Relaxed surfaces of Mg2BiN (Cmcm)

Miller indices refer to the conventional cell with roughly a = 3.2 Å, b = 20.2 Å, c = 4.3 Å. A slab's termination, or an adsorbate's site, needn't be the most stable one. Unless it was free, the lattice is the bulk crystal's, which may come from another functional.

A (010) slab (2 Bi, 4 Mg and 2 N atoms), relaxed in r2SCAN:
8
Lattice="3.205 0 0 0 4.1197 0 0 0 23.1369" pbc="T T F"
Bi 0 3.09 7.246
Mg 1.602 1.03 9.225
N 0 1.03 10.612
Mg 0 3.09 11.101
Mg 1.602 1.03 12.036
N 1.602 3.09 12.525
Mg 0 3.09 13.912
Bi 1.602 1.03 15.891
